Relaxed structures from a DFT study of N on Se's site next to Nb on W's site in WSe2 (P63/mmc); 2H polytype, at the measured lattice

They can include metastable forms, forms that only their symmetry keeps from distorting, and reference structures, such as a clean host or a free molecule. Many lattices were held, and may come from another functional. Learned potentials proposed many of the starting structures, and made any amorphous part.

A supercell with the defect (1 N, 1 Nb, 47 Se and 23 W atoms), relaxed in r2SCAN:
72
Lattice="-9.846 5.6846 0 -9.846 -5.6846 0 3.282 0 12.96" pbc="T T T"
Se -6.56 3.829 1.353
Se -8.205 -4.725 1.594
Se -13.142 -1.908 1.612
Se -9.862 -1.908 1.61
Se -6.567 -1.87 1.607
Se -3.269 -1.901 1.615
Se -11.51 0.929 1.6
Se -8.236 0.927 1.601
Se -4.889 0.931 1.603
Se -1.619 0.928 1.607
Se -14.768 0.964 1.59
Se -9.828 3.782 1.609
W -14.882 -0.976 3.206
Nb -6.559 2.019 3.247
W -8.076 4.703 3.216
W -9.835 -3.796 3.274
W -6.561 -3.77 3.255
W -11.505 -0.958 3.27
W -8.226 -0.956 3.275
W -1.613 -0.964 3.276
W -4.905 -0.948 3.277
W -13.129 1.884 3.268
W -9.865 1.878 3.263
W -3.249 1.872 3.274
N -6.558 3.831 4.145
Se -8.168 -4.78 4.906
Se -13.209 -1.898 4.9
Se -9.867 -1.907 4.941
Se -6.568 -1.885 4.931
Se -3.268 -1.911 4.935
Se -14.802 0.906 4.905
Se -11.508 0.932 4.936
Se -1.613 0.927 4.941
Se -8.222 0.96 4.923
Se -4.91 0.964 4.928
Se -9.759 3.779 4.903
Se -9.85 -3.787 8.04
Se -6.571 -3.787 8.039
Se -14.782 -0.946 8.04
Se -11.496 -0.945 8.041
Se -8.211 -0.94 8.041
Se -4.93 -0.941 8.041
Se -1.646 -0.946 8.04
Se -13.136 1.9 8.041
Se -9.85 1.901 8.041
Se -6.572 1.905 8.039
Se -3.29 1.901 8.039
Se -8.205 4.739 8.039
W -8.212 -4.735 9.706
W -13.139 -1.891 9.708
W -9.854 -1.891 9.704
W -6.573 -1.891 9.705
W -3.291 -1.891 9.706
W -14.779 0.951 9.704
W -11.496 0.953 9.704
W -8.212 0.953 9.708
W -4.934 0.953 9.705
W -1.649 0.95 9.703
W -9.852 3.795 9.705
W -6.575 3.792 9.711
Se -9.853 -3.786 11.372
Se -6.571 -3.785 11.374
Se -14.78 -0.939 11.371
Se -11.49 -0.94 11.368
Se -8.213 -0.945 11.374
Se -4.931 -0.942 11.373
Se -1.648 -0.943 11.373
Se -13.136 1.899 11.373
Se -9.854 1.901 11.373
Se -6.572 1.898 11.378
Se -3.289 1.894 11.37
Se -8.214 4.741 11.378

A supercell with the defect (1 N, 1 Nb, 47 Se and 23 W atoms), relaxed in HSE06:
72
Lattice="-9.846 5.6846 0 -9.846 -5.6846 0 3.282 0 12.96" pbc="T T T"
Se -6.557 3.831 1.364
Se -8.2 -4.726 1.608
Se -13.141 -1.91 1.624
Se -9.859 -1.908 1.621
Se -6.564 -1.867 1.617
Se -3.264 -1.901 1.628
Se -11.508 0.928 1.61
Se -8.235 0.928 1.615
Se -4.884 0.932 1.618
Se -1.613 0.926 1.617
Se -14.767 0.964 1.601
Se -9.822 3.781 1.622
W -14.882 -0.976 3.205
Nb -6.558 2.022 3.248
W -8.07 4.701 3.216
W -9.833 -3.797 3.272
W -6.557 -3.767 3.254
W -11.504 -0.958 3.268
W -8.222 -0.956 3.274
W -1.607 -0.964 3.275
W -4.903 -0.949 3.276
W -13.126 1.882 3.266
W -9.866 1.877 3.263
W -3.241 1.87 3.273
N -6.554 3.827 4.13
Se -8.165 -4.777 4.892
Se -13.205 -1.9 4.885
Se -9.865 -1.908 4.925
Se -6.566 -1.884 4.92
Se -3.264 -1.913 4.92
Se -14.797 0.91 4.89
Se -11.507 0.93 4.924
Se -1.607 0.926 4.929
Se -8.225 0.957 4.909
Se -4.902 0.962 4.912
Se -9.758 3.778 4.89
Se -9.853 -3.787 8.053
Se -6.574 -3.787 8.053
Se -14.785 -0.946 8.054
Se -11.5 -0.944 8.055
Se -8.214 -0.94 8.054
Se -4.933 -0.941 8.052
Se -1.65 -0.945 8.054
Se -13.139 1.9 8.054
Se -9.854 1.902 8.054
Se -6.575 1.904 8.053
Se -3.294 1.902 8.052
Se -8.209 4.74 8.054
W -8.215 -4.735 9.707
W -13.142 -1.89 9.709
W -9.857 -1.891 9.705
W -6.575 -1.891 9.705
W -3.294 -1.89 9.707
W -14.781 0.951 9.706
W -11.498 0.953 9.705
W -8.215 0.953 9.708
W -4.937 0.952 9.706
W -1.652 0.952 9.704
W -9.855 3.796 9.707
W -6.577 3.792 9.712
Se -9.856 -3.785 11.361
Se -6.574 -3.784 11.361
Se -14.783 -0.939 11.361
Se -11.494 -0.94 11.357
Se -8.216 -0.944 11.361
Se -4.935 -0.942 11.361
Se -1.651 -0.941 11.361
Se -13.139 1.9 11.361
Se -9.857 1.901 11.361
Se -6.574 1.897 11.366
Se -3.293 1.896 11.359
Se -8.216 4.741 11.366

A supercell with the defect (1 N, 1 Nb, 47 Se and 23 W atoms), relaxed in PBEsol:
72
Lattice="-9.846 5.6846 0 -9.846 -5.6846 0 3.282 0 12.96" pbc="T T T"
Se -6.557 3.828 1.353
Se -8.202 -4.725 1.593
Se -13.139 -1.909 1.61
Se -9.857 -1.908 1.609
Se -6.564 -1.869 1.606
Se -3.267 -1.899 1.614
Se -11.507 0.929 1.598
Se -8.232 0.929 1.6
Se -4.888 0.932 1.601
Se -1.618 0.928 1.607
Se -14.766 0.964 1.589
Se -9.826 3.783 1.608
W -14.876 -0.976 3.209
Nb -6.556 2.016 3.248
W -8.077 4.704 3.22
W -9.831 -3.796 3.277
W -6.558 -3.769 3.258
W -11.501 -0.958 3.271
W -8.221 -0.953 3.277
W -1.611 -0.963 3.279
W -4.903 -0.946 3.279
W -13.127 1.886 3.27
W -9.862 1.879 3.265
W -3.249 1.873 3.277
N -6.555 3.83 4.136
Se -8.167 -4.777 4.912
Se -13.201 -1.896 4.904
Se -9.864 -1.906 4.946
Se -6.566 -1.884 4.937
Se -3.267 -1.911 4.942
Se -14.796 0.91 4.909
Se -11.505 0.932 4.941
Se -1.611 0.929 4.947
Se -8.219 0.959 4.928
Se -4.909 0.964 4.933
Se -9.761 3.781 4.907
Se -9.853 -3.787 8.035
Se -6.573 -3.789 8.033
Se -14.783 -0.947 8.039
Se -11.499 -0.946 8.035
Se -8.213 -0.94 8.035
Se -4.932 -0.94 8.034
Se -1.649 -0.946 8.034
Se -13.138 1.899 8.035
Se -9.852 1.9 8.036
Se -6.574 1.902 8.037
Se -3.294 1.901 8.033
Se -8.209 4.739 8.037
W -8.215 -4.736 9.704
W -13.141 -1.892 9.708
W -9.857 -1.892 9.701
W -6.575 -1.893 9.701
W -3.293 -1.892 9.703
W -14.781 0.95 9.703
W -11.498 0.951 9.702
W -8.214 0.951 9.707
W -4.937 0.952 9.704
W -1.653 0.95 9.7
W -9.856 3.795 9.704
W -6.577 3.791 9.712
Se -9.856 -3.786 11.373
Se -6.575 -3.786 11.375
Se -14.781 -0.94 11.375
Se -11.493 -0.942 11.372
Se -8.215 -0.946 11.374
Se -4.933 -0.944 11.373
Se -1.652 -0.943 11.374
Se -13.138 1.899 11.374
Se -9.856 1.9 11.374
Se -6.574 1.895 11.381
Se -3.292 1.894 11.374
Se -8.217 4.741 11.38

A supercell with the defect (1 N, 1 Nb, 47 Se and 23 W atoms), relaxed in RPBE:
72
Lattice="-9.846 5.6846 0 -9.846 -5.6846 0 3.282 0 12.96" pbc="T T T"
Se -6.558 3.827 1.342
Se -8.204 -4.723 1.572
Se -13.138 -1.906 1.589
Se -9.857 -1.907 1.585
Se -6.565 -1.868 1.583
Se -3.267 -1.898 1.592
Se -11.506 0.932 1.577
Se -8.231 0.93 1.578
Se -4.89 0.934 1.58
Se -1.619 0.93 1.584
Se -14.766 0.966 1.567
Se -9.827 3.785 1.586
W -14.874 -0.973 3.211
Nb -6.558 2.013 3.249
W -8.08 4.706 3.221
W -9.833 -3.795 3.276
W -6.559 -3.768 3.257
W -11.5 -0.957 3.27
W -8.223 -0.953 3.276
W -1.612 -0.962 3.278
W -4.904 -0.945 3.278
W -13.127 1.887 3.269
W -9.861 1.881 3.264
W -3.249 1.874 3.274
N -6.555 3.829 4.161
Se -8.168 -4.777 4.933
Se -13.202 -1.897 4.924
Se -14.797 0.911 4.93
Se -8.218 0.961 4.947
Se -9.76 3.782 4.928
Se -9.864 -1.905 4.965
Se -6.566 -1.883 4.956
Se -3.267 -1.909 4.96
Se -11.504 0.933 4.961
Se -1.613 0.93 4.966
Se -4.911 0.966 4.951
Se -9.852 -3.788 8.017
Se -6.573 -3.79 8.015
Se -14.786 -0.95 8.014
Se -11.499 -0.947 8.017
Se -8.213 -0.941 8.016
Se -4.932 -0.942 8.016
Se -1.648 -0.948 8.016
Se -13.138 1.898 8.016
Se -9.852 1.9 8.018
Se -6.574 1.904 8.011
Se -3.292 1.899 8.014
Se -8.207 4.737 8.014
W -8.215 -4.738 9.705
W -13.143 -1.893 9.706
W -9.856 -1.893 9.703
W -6.575 -1.893 9.703
W -3.293 -1.893 9.705
W -14.781 0.948 9.703
W -1.652 0.949 9.702
W -11.498 0.95 9.703
W -8.213 0.951 9.707
W -4.938 0.951 9.703
W -9.854 3.794 9.705
W -6.577 3.79 9.71
Se -9.854 -3.787 11.396
Se -6.573 -3.787 11.396
Se -14.782 -0.941 11.395
Se -11.493 -0.943 11.392
Se -8.214 -0.947 11.396
Se -4.933 -0.943 11.396
Se -1.65 -0.944 11.396
Se -13.138 1.896 11.396
Se -9.855 1.899 11.396
Se -6.573 1.896 11.401
Se -3.292 1.893 11.393
Se -8.214 4.739 11.401

A supercell with the defect (1 N, 1 Nb, 79 Se and 39 W atoms), relaxed in r2SCAN:
120
Lattice="6.564 -11.3692 0 3.282 0 12.96 -11.487 -8.5269 0" pbc="T T T"
Se -0.011 -7.544 1.343
Se -3.284 -18.947 1.594
Se -4.944 -16.111 1.599
Se -1.653 -16.106 1.601
Se -6.589 -13.273 1.597
Se -3.309 -13.277 1.602
Se -0.013 -13.259 1.608
Se 3.281 -13.27 1.599
Se -8.222 -10.422 1.591
Se -4.956 -10.434 1.591
Se -1.683 -10.443 1.592
Se 1.655 -10.441 1.59
Se 4.929 -10.429 1.587
Se -6.568 -7.583 1.602
Se -3.28 -7.585 1.597
Se 3.254 -7.586 1.596
Se -4.932 -4.74 1.601
Se -1.656 -4.73 1.579
Se 1.633 -4.73 1.579
Se -0.006 -1.888 1.58
Nb -0.012 -9.35 3.235
W -1.531 -6.668 3.2
W 1.507 -6.668 3.2
W -0.01 -3.783 3.241
W -4.928 -18.008 3.261
W -1.645 -18.003 3.264
W -6.598 -15.171 3.259
W -3.303 -15.169 3.266
W -0.007 -15.158 3.265
W -8.227 -12.317 3.256
W -4.953 -12.325 3.263
W -1.671 -12.325 3.265
W 1.646 -12.322 3.265
W 4.925 -12.319 3.259
W -9.858 -9.476 3.258
W -6.584 -9.483 3.263
W -3.316 -9.49 3.256
W 3.289 -9.489 3.254
W -4.913 -6.641 3.26
W -3.283 -3.796 3.259
N -0.013 -7.538 4.14
Se -3.286 -18.952 4.927
Se -4.953 -16.115 4.926
Se -1.652 -16.109 4.929
Se -6.599 -13.276 4.923
Se -3.311 -13.273 4.928
Se -0.011 -13.257 4.923
Se 3.289 -13.274 4.924
Se -8.228 -10.429 4.928
Se -4.951 -10.429 4.929
Se -1.666 -10.407 4.916
Se 1.641 -10.405 4.917
Se 4.925 -10.426 4.927
Se -6.559 -7.585 4.924
Se -3.211 -7.582 4.889
Se 3.186 -7.582 4.889
Se -1.619 -4.783 4.896
Se 1.598 -4.783 4.894
Se -4.921 -4.745 4.923
Se -0.005 -1.903 4.924
Se -3.271 -15.155 8.05
Se 0.01 -15.156 8.05
Se 3.295 -15.156 8.048
Se -4.913 -12.312 8.049
Se -1.631 -12.312 8.046
Se 1.652 -12.314 8.045
Se 4.934 -12.314 8.048
Se -3.272 -9.469 8.044
Se 0.01 -9.468 8.04
Se 3.292 -9.471 8.045
Se 6.577 -9.473 8.049
Se -4.912 -6.629 8.048
Se -1.625 -6.631 8.043
Se 1.647 -6.632 8.044
Se 4.931 -6.632 8.046
Se 0.01 -3.787 8.046
Se 3.291 -3.786 8.047
Se -1.63 -17.997 8.053
Se -6.556 -9.468 8.052
Se 1.652 -0.943 8.054
W -1.63 -16.102 9.717
W 1.653 -16.104 9.715
W -3.272 -13.26 9.714
W 0.011 -13.261 9.713
W 3.293 -13.261 9.713
W -4.912 -10.416 9.713
W -1.63 -10.417 9.71
W 1.649 -10.42 9.708
W 4.935 -10.42 9.712
W 8.216 -10.418 9.719
W -6.552 -7.574 9.717
W -3.269 -7.576 9.711
W 0.009 -7.58 9.712
W 3.29 -7.577 9.713
W 6.575 -7.577 9.712
W -1.628 -4.738 9.712
W 1.649 -4.735 9.71
W 4.932 -4.734 9.71
W 0.01 -1.893 9.715
W 3.292 -1.893 9.717
Se -1.629 -17.996 11.385
Se -3.273 -15.154 11.382
Se 0.013 -15.154 11.382
Se 3.296 -15.158 11.379
Se -4.914 -12.312 11.379
Se -1.629 -12.312 11.379
Se 1.652 -12.314 11.379
Se 4.933 -12.314 11.381
Se -6.552 -9.47 11.382
Se -3.269 -9.47 11.378
Se 0.011 -9.475 11.379
Se 3.291 -9.477 11.375
Se 6.574 -9.47 11.383
Se -4.908 -6.629 11.382
Se -1.628 -6.632 11.38
Se 1.646 -6.628 11.374
Se 4.937 -6.627 11.374
Se 0.011 -3.789 11.38
Se 3.292 -3.79 11.38
Se 1.651 -0.946 11.384
